Relaxed point defects in In2TiO5 (Pnma)

Each is one defect in a periodic cell, named by the atoms that it adds and removes. Nearby atoms may have rearranged, and its site needn't be the most stable one. Unless it was free, the lattice is the bulk crystal's, which may come from another functional.

P in place of one O atom (In32O79PTi16, charge +2, atomic moments summing to 0.7 μB), loosely relaxed in r2SCAN:
128
Lattice="7.2769 -7.0006 0 7.2769 7.0006 0 0 0 14.9539" pbc="T T T"
O 8.391 -0.854 0.004
O 6.112 0.869 0.045
O 8.396 2.593 0.001
O 6.182 -2.64 0.088
O 13.419 0.857 0.097
O 6.182 4.365 0.097
O 11.505 -0.892 0.65
O 4.052 -0.886 0.7
O 4.059 2.619 0.702
O 11.489 2.614 0.664
Ti 4.465 0.867 1.128
Ti 4.434 -2.636 1.159
Ti 11.706 -2.634 1.172
Ti 11.658 0.86 1.177
In 7.935 -6.131 1.314
In 8.006 -2.617 1.283
In 7.939 0.862 1.295
In 7.986 4.349 1.3
O 9.992 -2.603 2.234
O 2.687 0.872 2.186
O 9.981 0.86 2.226
O 9.983 4.337 2.21
O 7.729 -4.363 2.62
O 7.728 6.109 2.622
O 5.388 -2.624 2.703
O 7.721 -0.881 2.66
O 5.414 0.871 2.675
O 12.689 0.865 2.696
O 7.722 2.606 2.658
O 5.4 4.358 2.706
In 9.695 -4.387 3.537
In 2.423 -0.867 3.522
In 9.674 -0.876 3.578
In 9.677 2.607 3.565
In 6.019 -4.39 3.855
In 6.026 -0.885 3.894
In 13.296 -0.869 3.865
In 6.032 2.62 3.903
O 9.068 4.383 4.729
O 9.049 -2.635 4.757
O 4.093 -0.898 4.816
O 11.372 -0.855 4.85
O 1.785 0.883 4.756
O 9.048 0.862 4.78
O 4.095 2.643 4.839
O 11.37 2.589 4.835
O 6.359 -2.694 5.248
O 6.345 0.863 5.235
O 6.36 4.433 5.241
O 6.37 -6.117 5.26
In 4.357 -2.683 6.162
Ti 8.055 -2.642 6.249
In 11.646 -2.583 6.183
In 4.355 0.869 6.157
In 11.635 0.868 6.219
Ti 8.078 4.404 6.224
Ti 8.052 -6.114 6.264
Ti 8.072 0.869 6.303
O 7.728 2.649 6.711
O 7.695 -0.905 6.784
O 7.964 6.134 6.81
O 7.985 -4.36 6.882
O 9.799 4.242 7.339
O 9.807 -2.518 7.361
O 4.777 -0.946 7.441
O 2.572 0.849 7.377
O 9.773 0.859 7.401
O 4.78 -4.41 7.545
O 4.838 2.681 7.479
O 12.061 -0.858 7.562
O 6.782 -6.118 8.084
O 6.899 0.903 8.085
O 6.858 4.447 8.188
O 6.738 -2.65 8.267
Ti 6.579 2.672 8.429
In 10.04 -4.308 8.511
In 2.806 -0.996 8.501
Ti 6.493 -0.843 8.463
Ti 6.46 6.17 8.63
Ti 6.449 -4.402 8.658
In 10.153 -0.861 8.745
In 10.197 2.589 8.747
O 8.239 -4.47 9.733
O 8.073 -0.895 9.731
O 1.02 -0.762 9.717
O 8.178 2.67 9.693
O 5.243 -0.173 9.837
P 4.43 1.207 10.021
O 3.249 -2.6 10.054
O 10.473 -2.624 10.07
O 10.384 0.849 10.124
O 5.494 2.44 10.064
O 5.493 -4.447 10.2
O 12.829 -0.864 10.198
In 8.539 -2.67 11.05
In 8.383 0.887 11.034
In 8.565 4.431 11.045
In 1.138 0.875 11.152
In 12.097 0.836 11.388
In 4.875 4.393 11.385
In 4.83 -2.739 11.451
O 9.279 -4.435 12.237
O 2.028 -0.808 12.234
O 6.825 -2.737 12.281
O 9.012 -0.881 12.302
O 9.047 2.626 12.288
O 6.849 4.456 12.288
O 6.749 -6.147 12.396
In 4.582 0.851 12.354
O 6.765 0.873 12.414
O 11.757 -0.89 12.726
O 11.767 2.562 12.749
O 4.658 -1.153 12.885
O 4.636 2.902 12.925
In 6.693 -0.964 13.671
In 6.676 2.699 13.682
In 6.458 -4.411 13.765
Ti 10.076 -0.86 13.794
Ti 10.064 2.583 13.809
In 6.442 6.118 13.76
Ti 10.044 -4.315 13.913
Ti 2.751 -0.943 13.932
O 3.287 0.868 14.094
O 3.031 -2.682 14.318
O 10.358 0.858 14.337
O 10.25 -2.582 14.37
O 8.379 -4.432 14.885
O 1.101 -0.854 14.885

Cr in place of one In atom (CrIn31O80Ti16, charge +3), loosely relaxed in r2SCAN:
128
Lattice="7.2769 -7.0006 0 7.2769 7.0006 0 0 0 14.9539" pbc="T T T"
O 6.184 -2.554 0.069
O 6.148 0.904 0.068
O 6.167 4.302 0.068
O 11.562 -0.868 0.646
O 4.096 2.638 0.643
O 11.56 2.643 0.598
O 4.168 -0.895 0.664
In 8.017 -6.135 1.201
Ti 4.419 -2.626 1.204
In 8.013 -2.59 1.244
Ti 11.725 -2.599 1.186
Ti 4.448 0.846 1.162
Ti 11.681 0.893 1.164
In 8.029 4.356 1.24
In 7.998 0.888 1.261
O 10.001 -2.598 2.192
O 2.71 0.864 2.219
O 10.021 0.899 2.215
O 9.999 4.35 2.225
O 7.758 -4.361 2.557
O 7.746 -0.858 2.617
O 12.748 0.908 2.638
O 7.738 2.618 2.634
O 7.744 6.121 2.581
O 5.422 -2.614 2.71
O 5.405 0.863 2.701
O 5.422 4.366 2.694
In 9.688 -4.386 3.551
In 2.373 -0.852 3.595
In 9.682 -0.865 3.566
In 9.649 2.62 3.623
In 6.067 -4.356 3.884
In 6.061 -0.878 3.916
In 13.326 -0.852 3.858
In 6.042 2.611 3.903
O 9.093 -2.634 4.766
O 11.39 -0.864 4.794
O 9.016 0.834 4.802
O 1.75 0.923 4.821
O 4.103 2.63 4.824
O 9.076 4.396 4.802
O 4.084 -0.847 4.85
O 11.373 2.613 4.852
O 6.357 -6.098 5.246
O 6.37 4.404 5.229
O 6.376 -2.633 5.27
O 6.348 0.854 5.274
In 4.286 -2.594 6.142
In 11.649 -2.615 6.189
In 4.357 0.876 6.213
In 11.625 0.865 6.176
Ti 8.028 -6.086 6.345
Ti 8.173 -2.636 6.307
Ti 8.03 4.391 6.311
Ti 8.049 0.846 6.354
O 7.808 2.615 6.789
O 7.852 6.163 6.828
O 7.722 -4.311 6.92
O 7.729 -0.953 6.887
O 9.836 -2.647 7.444
O 9.809 0.909 7.384
O 9.771 4.397 7.425
O 4.761 -4.245 7.541
O 12.021 -0.862 7.475
O 2.545 0.915 7.458
O 4.79 2.626 7.478
O 4.797 -0.968 7.576
O 6.653 -6.129 8.124
O 6.732 4.391 8.104
O 6.718 0.875 8.173
Ti 6.328 -4.38 8.556
Ti 6.465 -0.896 8.622
Ti 6.466 2.637 8.621
In 2.842 -0.865 8.746
In 10.245 -0.823 8.724
In 10.113 2.669 8.707
Ti 6.488 6.121 8.656
In 3.057 2.57 8.787
O 7.106 -2.704 8.875
O 8.278 -0.617 9.646
O 8.129 2.709 9.714
O 8.117 6.173 9.773
O 8.151 -5.063 10.002
O 3.168 -2.596 10.111
O 12.576 -0.966 10.073
O 10.465 0.973 10.057
O 5.345 2.637 10.1
O 5.506 -4.429 10.182
O 10.233 -2.786 10.191
O 5.564 -0.853 10.215
O 3.084 0.798 10.187
In 8.298 -2.359 10.854
In 8.525 0.993 11.047
In 8.502 4.451 11.064
In 4.888 -2.65 11.341
In 12.151 0.848 11.303
Cr 1.263 0.935 11.262
In 4.848 0.855 11.368
In 4.802 4.36 11.375
O 6.998 -6.294 12.017
O 1.933 -0.648 12.145
O 9.122 -0.789 12.222
O 9.164 2.692 12.249
O 9.222 -4.968 12.27
O 6.873 -2.681 12.308
O 6.802 0.92 12.32
O 6.794 4.385 12.316
O 4.614 -4.425 12.703
O 4.584 -0.902 12.734
O 11.858 -0.83 12.684
O 4.498 2.618 12.715
In 6.558 -0.836 13.698
In 6.579 2.62 13.678
In 6.48 6.051 13.748
In 6.453 -4.296 13.799
Ti 2.872 -0.867 13.776
Ti 10.08 -0.832 13.753
Ti 10.128 2.628 13.787
Ti 2.966 2.615 13.971
O 3.108 -2.62 14.229
O 10.394 -2.587 14.183
O 10.41 0.881 14.299
O 3.143 0.834 14.374
O 8.422 -4.347 14.773
O 1.118 -0.909 14.81
O 8.41 -0.841 14.874
O 13.492 0.873 14.895
O 8.429 2.609 14.887

Cr in place of one In atom (CrIn31O80Ti16, charge +1, atomic moments summing to 1.8 μB), loosely relaxed in r2SCAN:
128
Lattice="7.2769 -7.0006 0 7.2769 7.0006 0 0 0 14.9539" pbc="T T T"
O 6.165 -2.612 0.052
O 6.157 0.871 0.068
O 6.171 4.367 0.062
O 4.14 -0.882 0.64
O 11.472 -0.879 0.641
O 11.454 2.64 0.645
O 4.167 2.639 0.679
Ti 11.68 0.881 1.138
In 7.996 -6.117 1.236
Ti 4.445 -2.622 1.161
In 8.01 -2.619 1.246
Ti 11.718 -2.622 1.174
Ti 4.434 0.882 1.161
In 8.018 4.368 1.234
In 8.002 0.875 1.26
O 9.993 -2.614 2.219
O 2.705 0.873 2.216
O 10.003 0.876 2.217
O 9.993 4.373 2.212
O 7.732 -4.369 2.611
O 7.731 -0.876 2.629
O 12.713 0.877 2.644
O 7.731 2.624 2.626
O 7.737 6.123 2.586
O 5.411 -2.617 2.694
O 5.404 0.869 2.7
O 5.414 4.369 2.703
In 9.673 -4.377 3.578
In 2.396 -0.874 3.577
In 9.666 -0.875 3.591
In 9.665 2.625 3.589
In 6.026 -4.378 3.878
In 6.04 -0.874 3.915
In 13.307 -0.874 3.871
In 6.04 2.619 3.912
O 9.057 -2.631 4.795
O 11.373 -0.863 4.843
O 1.775 0.872 4.787
O 9.024 0.873 4.778
O 11.37 2.608 4.847
O 9.056 4.379 4.789
O 4.093 -0.884 4.857
O 4.093 2.626 4.854
O 13.643 0.87 5.231
O 6.352 -2.654 5.267
O 6.343 0.87 5.266
O 6.356 4.4 5.262
In 4.344 -2.632 6.221
In 11.624 -2.625 6.218
In 4.367 0.87 6.229
In 11.669 0.868 6.25
Ti 8.046 -6.129 6.307
Ti 8.071 -2.636 6.328
Ti 8.082 0.869 6.337
Ti 8.069 4.378 6.323
O 7.763 -0.89 6.796
O 7.766 2.627 6.792
O 7.847 -4.389 6.861
O 7.86 6.13 6.853
O 9.788 -2.633 7.436
O 2.543 0.874 7.439
O 9.795 0.87 7.41
O 9.788 4.369 7.437
O 4.755 -4.355 7.543
O 12.024 -0.906 7.539
O 4.765 -0.894 7.559
O 4.766 2.631 7.554
O 6.645 -6.136 8.064
O 6.785 0.87 8.201
O 6.814 4.395 8.229
O 6.834 -2.658 8.262
Ti 6.474 -0.884 8.645
Ti 6.472 2.625 8.635
Ti 6.477 -4.408 8.652
In 2.868 -0.857 8.737
In 10.191 -0.891 8.748
In 2.875 2.601 8.732
In 10.188 2.63 8.744
Ti 6.482 6.139 8.658
O 8.204 -0.895 9.72
O 8.2 2.634 9.711
O 8.167 -4.608 9.84
O 0.883 -0.715 9.819
O 10.419 -2.691 10.123
O 3.143 -2.572 10.13
O 12.712 -0.903 10.15
O 10.453 0.874 10.095
O 5.443 -4.351 10.151
O 5.48 -0.851 10.179
O 3.06 0.881 10.201
O 5.486 2.612 10.177
In 8.511 0.868 11.046
In 8.493 4.405 11.032
In 8.505 -2.679 11.054
Cr 1.311 0.86 11.134
In 12.182 0.876 11.328
In 4.877 -2.62 11.366
In 4.861 0.886 11.374
In 4.876 4.37 11.37
O 6.961 -6.085 12.124
O 9.148 -4.591 12.222
O 9.151 -0.898 12.246
O 1.911 -0.55 12.172
O 9.143 2.642 12.243
O 6.833 -2.635 12.319
O 6.82 0.875 12.332
O 6.847 4.415 12.326
O 4.591 -4.402 12.711
O 4.553 -0.872 12.719
O 11.868 -0.842 12.71
O 4.57 2.636 12.729
In 6.563 -4.369 13.675
In 6.561 -0.868 13.697
In 6.558 2.622 13.7
In 6.516 6.119 13.712
Ti 10.113 -0.874 13.781
Ti 2.88 -0.83 13.807
Ti 2.846 2.607 13.781
Ti 10.122 2.625 13.771
O 3.082 -2.606 14.193
O 10.373 -2.635 14.213
O 3.159 0.893 14.332
O 10.389 0.878 14.27
O 1.127 -0.863 14.809
O 8.403 -4.369 14.862
O 8.407 -0.867 14.888
O 13.449 0.883 14.938
O 8.405 2.619 14.883

Cr in place of one In atom (CrIn31O80Ti16, charge -1, atomic moments summing to 1.9 μB), relaxed in r2SCAN:
128
Lattice="7.2769 -7.0006 0 7.2769 7.0006 0 0 0 14.9539" pbc="T T T"
O 13.429 0.876 0.022
O 6.159 -2.643 0.053
O 6.16 0.876 0.07
O 6.159 4.394 0.053
O 4.183 -0.883 0.684
O 11.416 -0.882 0.656
O 4.182 2.634 0.681
O 11.414 2.632 0.656
Ti 11.696 0.876 1.124
In 7.992 -6.126 1.25
Ti 4.447 -2.625 1.156
In 8.01 -2.629 1.238
Ti 11.724 -2.625 1.156
Ti 4.434 0.877 1.165
In 8.011 0.874 1.247
In 8.009 4.378 1.239
O 9.992 -2.627 2.217
O 2.709 0.875 2.218
O 9.996 0.874 2.218
O 9.991 4.374 2.217
O 7.73 -4.374 2.616
O 7.73 -0.879 2.623
O 7.729 2.627 2.623
O 7.73 6.124 2.616
O 5.407 -2.626 2.699
O 5.399 0.875 2.711
O 12.691 0.875 2.657
O 5.408 4.375 2.698
In 9.676 -4.374 3.575
In 2.399 -0.877 3.574
In 9.672 -0.874 3.578
In 9.672 2.622 3.578
In 6.026 -4.379 3.883
In 6.041 -0.875 3.906
In 13.302 -0.873 3.883
In 6.04 2.624 3.907
O 9.053 -2.626 4.788
O 11.369 -0.864 4.85
O 1.769 0.875 4.775
O 9.022 0.874 4.776
O 11.369 2.611 4.85
O 9.054 4.374 4.788
O 4.092 -0.882 4.856
O 4.093 2.63 4.858
O 13.641 0.875 5.233
O 6.354 -2.644 5.264
O 6.347 0.874 5.265
O 6.354 4.394 5.263
In 4.353 -2.63 6.226
In 11.632 -2.622 6.228
In 4.375 0.874 6.23
Ti 8.059 -6.124 6.303
Ti 8.075 -2.629 6.323
Ti 8.085 0.874 6.333
In 11.678 0.874 6.261
Ti 8.075 4.38 6.323
O 7.844 -4.383 6.835
O 7.775 -0.882 6.796
O 7.776 2.631 6.795
O 7.842 6.133 6.834
O 9.785 -2.632 7.432
O 2.537 0.874 7.416
O 9.794 0.874 7.414
O 9.785 4.382 7.433
O 4.75 -4.348 7.543
O 12.029 -0.901 7.544
O 4.768 -0.885 7.556
O 4.766 2.634 7.557
O 6.643 -6.125 8.059
O 6.808 -2.647 8.223
O 6.773 0.874 8.187
O 6.805 4.396 8.221
Ti 6.485 -0.88 8.644
Ti 6.484 2.628 8.644
Ti 6.502 -4.397 8.664
In 2.889 -0.848 8.744
In 2.885 2.599 8.742
Ti 6.507 6.146 8.665
In 10.202 -0.884 8.752
In 10.2 2.634 8.75
O 8.207 -0.887 9.711
O 8.207 2.638 9.71
O 8.172 -4.536 9.78
O 0.897 -0.716 9.78
O 10.433 -2.668 10.12
O 3.156 -2.58 10.12
O 10.465 0.876 10.108
O 5.458 -4.349 10.155
O 5.496 -0.861 10.177
O 12.736 -0.898 10.154
O 3.099 0.877 10.172
O 5.498 2.612 10.178
In 8.509 -2.674 11.053
Cr 1.313 0.877 11.079
In 8.52 0.875 11.059
In 8.508 4.425 11.053
In 4.872 -2.618 11.378
In 4.86 0.876 11.374
In 12.195 0.877 11.352
In 4.873 4.371 11.376
O 6.902 -6.124 12.217
O 9.135 -4.561 12.216
O 9.153 -0.897 12.243
O 1.857 -0.689 12.215
O 9.151 2.649 12.244
O 6.832 -2.634 12.32
O 6.821 0.875 12.33
O 6.832 4.386 12.32
O 4.579 -4.386 12.723
O 4.558 -0.871 12.728
O 11.857 -0.861 12.722
O 4.56 2.624 12.727
In 6.577 -4.399 13.656
In 6.545 -0.874 13.704
In 6.548 2.627 13.703
In 6.577 6.15 13.656
Ti 10.124 -0.884 13.778
Ti 2.826 -0.84 13.762
Ti 2.83 2.59 13.763
Ti 10.123 2.633 13.779
O 10.363 -2.651 14.212
O 3.086 -2.598 14.212
O 3.151 0.875 14.324
O 10.373 0.875 14.257
O 8.402 -4.387 14.868
O 1.123 -0.864 14.869
O 8.397 -0.879 14.881
O 8.398 2.628 14.882

Cr in place of one In atom (CrIn31O80Ti16, atomic moments summing to 2.7 μB), relaxed in r2SCAN:
128
Lattice="7.2769 -7.0006 0 7.2769 7.0006 0 0 0 14.9539" pbc="T T T"
O 13.433 0.877 0.02
O 6.163 -2.639 0.052
O 6.16 0.873 0.067
O 6.164 4.391 0.052
O 4.17 -0.885 0.676
O 11.427 -0.881 0.657
O 4.183 2.632 0.685
O 11.422 2.634 0.654
Ti 11.694 0.877 1.127
Ti 4.447 -2.625 1.156
In 8.011 -2.628 1.238
Ti 11.724 -2.625 1.157
Ti 4.433 0.874 1.162
In 8.009 0.873 1.248
In 8.012 4.376 1.237
In 7.99 -6.126 1.251
O 9.991 -2.625 2.219
O 2.706 0.875 2.22
O 9.995 0.875 2.22
O 9.991 4.373 2.22
O 7.73 -4.373 2.616
O 7.73 -0.878 2.624
O 7.728 2.626 2.623
O 7.729 6.121 2.616
O 5.411 -2.623 2.697
O 5.402 0.872 2.707
O 12.696 0.876 2.657
O 5.41 4.374 2.699
In 9.674 -4.375 3.576
In 2.397 -0.877 3.576
In 9.669 -0.874 3.581
In 9.667 2.623 3.581
In 6.024 -4.378 3.881
In 6.038 -0.874 3.906
In 13.299 -0.873 3.88
In 6.037 2.622 3.904
O 9.055 -2.627 4.788
O 11.367 -0.864 4.849
O 1.771 0.875 4.776
O 9.026 0.874 4.777
O 11.368 2.612 4.848
O 9.056 4.375 4.789
O 4.092 -0.882 4.857
O 4.092 2.631 4.857
O 13.639 0.874 5.232
O 6.352 -2.644 5.26
O 6.344 0.875 5.263
O 6.353 4.394 5.26
In 4.353 -2.63 6.227
In 11.632 -2.622 6.228
In 4.372 0.875 6.23
Ti 8.057 -6.124 6.303
Ti 8.075 -2.63 6.323
Ti 8.086 0.874 6.335
In 11.675 0.874 6.258
Ti 8.073 4.381 6.323
O 7.841 -4.383 6.835
O 7.772 -0.881 6.792
O 7.775 2.63 6.793
O 7.845 6.134 6.836
O 9.787 -2.631 7.433
O 2.537 0.876 7.418
O 9.795 0.874 7.417
O 9.788 4.381 7.434
O 4.748 -4.352 7.54
O 12.026 -0.899 7.541
O 4.765 -0.883 7.555
O 4.764 2.632 7.555
O 6.646 -6.126 8.065
O 6.802 -2.645 8.215
O 6.779 0.875 8.191
O 6.8 4.395 8.212
Ti 6.482 -0.88 8.643
Ti 6.483 2.628 8.643
Ti 6.502 -4.395 8.662
In 2.884 -0.848 8.742
In 2.883 2.6 8.742
Ti 6.506 6.144 8.663
In 10.202 -0.885 8.752
In 10.2 2.635 8.752
O 8.209 -0.89 9.712
O 8.208 2.642 9.711
O 8.174 -4.526 9.781
O 0.899 -0.723 9.783
O 10.435 -2.668 10.121
O 3.158 -2.581 10.121
O 10.465 0.876 10.107
O 5.454 -4.348 10.152
O 5.496 -0.861 10.177
O 12.733 -0.9 10.152
O 3.101 0.876 10.171
O 5.496 2.612 10.177
In 8.51 -2.674 11.055
Cr 1.315 0.876 11.082
In 8.52 0.874 11.057
In 8.513 4.426 11.058
In 12.199 0.876 11.349
In 4.877 -2.618 11.376
In 4.86 0.875 11.374
In 4.879 4.369 11.375
O 6.903 -6.125 12.219
O 9.135 -4.553 12.217
O 9.148 -0.897 12.247
O 1.858 -0.692 12.217
O 9.148 2.644 12.245
O 6.834 -2.635 12.321
O 6.821 0.876 12.33
O 6.835 4.386 12.322
O 4.58 -4.387 12.72
O 4.562 -0.875 12.728
O 11.857 -0.863 12.719
O 4.563 2.627 12.726
In 6.576 -4.398 13.658
In 6.55 -0.875 13.701
In 6.548 2.626 13.703
In 6.575 6.15 13.659
Ti 10.126 -0.884 13.779
Ti 2.828 -0.841 13.767
Ti 2.83 2.593 13.765
Ti 10.124 2.63 13.778
O 3.079 -2.603 14.209
O 10.365 -2.649 14.221
O 3.153 0.878 14.317
O 10.375 0.873 14.265
O 8.4 -4.385 14.871
O 1.122 -0.863 14.872
O 8.397 -0.877 14.885
O 8.395 2.625 14.885

Cr in place of one In atom (CrIn31O80Ti16, charge +2, atomic moments summing to 0.9 μB), loosely relaxed in r2SCAN:
128
Lattice="7.2769 -7.0006 0 7.2769 7.0006 0 0 0 14.9539" pbc="T T T"
O 6.174 -2.536 0.085
O 6.144 0.873 0.065
O 6.175 4.284 0.085
O 4.116 -0.885 0.649
O 11.576 -0.89 0.609
O 4.119 2.636 0.648
O 11.574 2.64 0.61
In 8.015 -6.125 1.206
Ti 4.428 -2.619 1.191
Ti 11.703 -2.63 1.19
Ti 4.429 0.877 1.162
Ti 11.66 0.875 1.151
In 8.021 -2.597 1.253
In 7.981 0.873 1.276
In 8.021 4.345 1.252
O 9.999 -2.595 2.216
O 2.704 0.875 2.218
O 10.013 0.875 2.208
O 9.998 4.342 2.215
O 7.741 -4.364 2.577
O 7.735 -0.867 2.638
O 12.732 0.875 2.625
O 7.736 2.614 2.637
O 7.743 6.112 2.576
O 5.41 -2.611 2.705
O 5.404 0.874 2.694
O 5.409 4.361 2.706
In 9.665 -4.382 3.584
In 2.391 -0.871 3.583
In 9.661 -0.872 3.617
In 9.662 2.62 3.617
In 6.037 -4.381 3.871
In 6.042 -0.87 3.924
In 13.314 -0.871 3.87
In 6.042 2.618 3.924
O 9.058 -2.635 4.793
O 11.378 -0.858 4.848
O 1.764 0.873 4.781
O 9.011 0.874 4.778
O 11.379 2.608 4.845
O 9.057 4.384 4.794
O 4.091 -0.881 4.855
O 4.091 2.627 4.854
O 13.642 0.874 5.226
O 6.356 -2.653 5.266
O 6.339 0.874 5.273
O 6.354 4.403 5.267
In 4.344 -2.629 6.213
In 11.617 -2.624 6.21
In 4.36 0.874 6.223
Ti 8.049 -6.124 6.312
Ti 8.067 -2.633 6.326
Ti 8.078 0.876 6.347
In 11.68 0.876 6.251
Ti 8.069 4.386 6.327
O 7.763 -0.885 6.8
O 7.76 2.637 6.801
O 7.845 -4.382 6.857
O 7.839 6.134 6.861
O 9.79 -2.633 7.436
O 2.538 0.874 7.426
O 9.8 0.874 7.396
O 9.79 4.385 7.435
O 4.752 -4.344 7.548
O 4.771 -0.885 7.558
O 12.03 -0.909 7.55
O 4.771 2.639 7.558
O 6.65 -6.122 8.055
O 6.803 0.877 8.22
O 6.839 -2.653 8.269
O 6.851 4.409 8.286
Ti 6.462 -0.879 8.635
Ti 6.463 2.633 8.634
Ti 6.463 6.154 8.644
Ti 6.476 -4.4 8.651
In 10.168 -0.889 8.731
In 2.875 -0.848 8.736
In 2.872 2.6 8.735
In 10.174 2.639 8.731
O 8.197 -0.897 9.719
O 8.201 2.641 9.717
O 8.177 -4.582 9.843
O 0.903 -0.654 9.852
O 10.413 -2.683 10.134
O 3.133 -2.565 10.135
O 10.428 0.873 10.073
O 5.444 -4.362 10.155
O 5.486 -0.862 10.186
O 12.727 -0.885 10.161
O 3.066 0.878 10.171
O 5.489 2.613 10.186
In 8.483 -2.663 11.03
In 8.487 0.874 11.019
In 8.48 4.41 11.026
Cr 1.291 0.867 11.18
In 12.125 0.876 11.306
In 4.88 -2.625 11.357
In 4.844 0.877 11.364
In 4.88 4.375 11.357
O 7.019 -6.119 11.896
O 9.216 -4.734 12.178
O 9.138 -0.885 12.243
O 1.934 -0.521 12.177
O 9.14 2.632 12.244
O 6.842 -2.665 12.342
O 6.808 0.874 12.323
O 6.843 4.415 12.342
O 4.601 -4.424 12.698
O 4.552 -0.879 12.728
O 11.877 -0.827 12.698
O 4.557 2.631 12.73
In 6.572 -0.851 13.688
In 6.572 2.599 13.69
In 6.446 -4.285 13.804
Ti 2.891 -0.85 13.823
Ti 10.099 -0.865 13.773
Ti 2.887 2.599 13.818
Ti 10.1 2.613 13.773
In 6.442 6.033 13.808
O 3.094 -2.628 14.197
O 10.371 -2.622 14.202
O 10.415 0.875 14.291
O 3.114 0.876 14.366
O 8.39 -4.341 14.802
O 1.114 -0.908 14.801
O 8.421 -0.848 14.89
O 13.487 0.875 14.879
O 8.422 2.596 14.889

La in place of one Ti atom (In32LaO80Ti15, charge -1), loosely relaxed in r2SCAN:
128
Lattice="7.2769 -7.0006 0 7.2769 7.0006 0 0 0 14.9539" pbc="T T T"
O 6.169 -2.644 0.036
O 13.424 0.873 0.004
O 6.169 4.389 0.037
O 6.179 0.873 0.068
O 11.448 -0.875 0.62
O 11.45 2.622 0.62
O 4.187 -0.88 0.654
O 4.183 2.625 0.657
Ti 4.441 -2.63 1.101
Ti 11.72 -2.624 1.1
Ti 4.453 0.872 1.143
Ti 11.686 0.875 1.089
In 8.049 0.873 1.216
In 7.941 -6.129 1.271
In 7.997 -2.644 1.259
In 8 4.387 1.259
O 2.704 0.87 2.056
O 10.012 -2.61 2.182
O 10.01 0.873 2.232
O 10.013 4.354 2.186
O 5.449 -2.619 2.628
O 7.747 -0.869 2.614
O 12.74 0.871 2.558
O 7.746 2.612 2.615
O 5.446 4.364 2.63
O 7.766 -4.397 2.659
O 5.367 0.872 2.716
O 7.767 6.139 2.656
In 9.824 -4.371 3.482
In 2.542 -0.889 3.49
In 9.658 -0.889 3.585
In 9.653 2.63 3.592
In 5.956 -4.356 3.81
In 13.241 -0.901 3.813
In 6.082 -0.901 3.899
In 6.084 2.644 3.9
O 2.43 0.871 4.649
O 9.075 -2.703 4.722
O 9.065 4.442 4.725
O 4.212 -1.036 4.831
O 11.33 -0.934 4.825
O 9.075 0.865 4.839
O 11.328 2.681 4.828
O 4.212 2.773 4.829
O 13.339 0.871 5.052
O 6.427 -2.696 5.224
O 6.365 0.869 5.235
O 6.422 4.437 5.224
In 4.281 0.874 6.101
La 8.05 -6.1 6.169
In 11.493 0.871 6.158
In 4.5 -2.648 6.303
Ti 8.17 -2.599 6.281
In 11.771 -2.606 6.288
Ti 8.163 4.356 6.286
Ti 8.005 0.87 6.377
O 7.746 -0.924 6.83
O 7.764 2.658 6.808
O 7.782 -4.126 7.123
O 7.793 5.913 7.085
O 9.881 -2.585 7.396
O 9.725 0.866 7.443
O 9.874 4.337 7.4
O 4.74 -4.467 7.53
O 4.764 -0.801 7.507
O 12.025 -0.8 7.528
O 4.768 2.568 7.513
O 2.667 0.882 7.567
O 6.83 0.877 8.125
O 6.699 -6.124 8.279
O 6.438 4.337 8.327
O 6.355 -2.588 8.363
Ti 6.467 -4.369 8.703
In 10.195 -0.87 8.738
Ti 6.408 -0.838 8.671
Ti 6.406 2.589 8.665
In 10.191 2.614 8.736
Ti 6.472 6.118 8.683
In 2.935 -0.872 8.752
In 2.93 2.628 8.755
O 8.179 -0.896 9.701
O 8.183 2.637 9.701
O 8.196 6.096 9.746
O 8.191 -4.344 9.756
O 3.184 -2.625 10.106
O 10.459 -2.625 10.108
O 10.426 0.87 10.113
O 5.465 -4.401 10.247
O 12.749 -0.862 10.233
O 5.45 -0.789 10.221
O 3.141 0.879 10.197
O 5.455 2.555 10.218
In 8.477 0.874 11.035
In 8.514 4.362 11.048
In 8.515 -2.614 11.056
In 1.211 0.872 11.056
In 4.893 -2.617 11.353
In 12.13 0.869 11.38
In 4.892 4.368 11.357
In 4.824 0.879 11.457
O 6.814 -6.128 12.325
O 9.114 -4.363 12.281
O 6.82 -2.619 12.324
O 1.838 -0.892 12.278
O 9.13 -0.867 12.253
O 9.128 2.615 12.254
O 6.822 4.368 12.324
O 6.811 0.874 12.351
O 11.826 -0.874 12.749
O 4.559 -0.914 12.754
O 11.824 2.622 12.752
O 4.561 2.664 12.755
In 6.565 -4.379 13.671
In 6.552 -0.882 13.699
In 6.558 2.628 13.697
In 6.566 6.126 13.672
Ti 2.825 -0.877 13.796
Ti 10.12 -0.884 13.779
Ti 2.824 2.624 13.799
Ti 10.121 2.628 13.777
O 3.158 0.874 14.201
O 3.085 -2.628 14.289
O 10.366 -2.626 14.287
O 10.305 0.873 14.294
O 8.392 -4.39 14.901
O 1.114 -0.866 14.9
O 8.386 -0.899 14.895
O 8.386 2.645 14.897
